Relaxed crystal structures

ScRh3As (I4mm), relaxed in r2SCAN:
{"group": "I4mm", "cell": {"a": 3.878, "c": 10.933}, "sites": [["Sc", "2a", 0, 0, 0], ["Rh", "2a", 0, 0, 0.4304], ["Rh", "4b", 0, 0.5, 0.2663], ["As", "2a", 0, 0, 0.6388]]}

YRh3As (I4mm), relaxed in r2SCAN:
{"group": "I4mm", "cell": {"a": 3.992, "c": 10.818}, "sites": [["Y", "2a", 0, 0, 0], ["Rh", "2a", 0, 0, 0.418], ["Rh", "4b", 0, 0.5, 0.2542], ["As", "2a", 0, 0, 0.6314]]}

YRh3Sb (I4mm), relaxed in r2SCAN:
{"group": "I4mm", "cell": {"a": 4.065, "c": 11.502}, "sites": [["Y", "2a", 0, 0, 0], ["Rh", "2a", 0, 0, 0.4384], ["Rh", "4b", 0, 0.5, 0.2912], ["Sb", "2a", 0, 0, 0.6548]]}

ScRh3P (I4mm), relaxed in r2SCAN:
{"group": "I4mm", "cell": {"a": 3.853, "c": 10.449}, "sites": [["Sc", "2a", 0, 0, 0], ["Rh", "2a", 0, 0, 0.4187], ["Rh", "4b", 0, 0.5, 0.2418], ["P", "2a", 0, 0, 0.6255]]}

ScRh3Sb (I4mm), relaxed in r2SCAN:
{"group": "I4mm", "cell": {"a": 3.931, "c": 11.839}, "sites": [["Sc", "2a", 0, 0, 0], ["Rh", "2a", 0, 0, 0.4648], ["Rh", "4b", 0, 0.5, 0.3161], ["Sb", "2a", 0, 0, 0.6738]]}
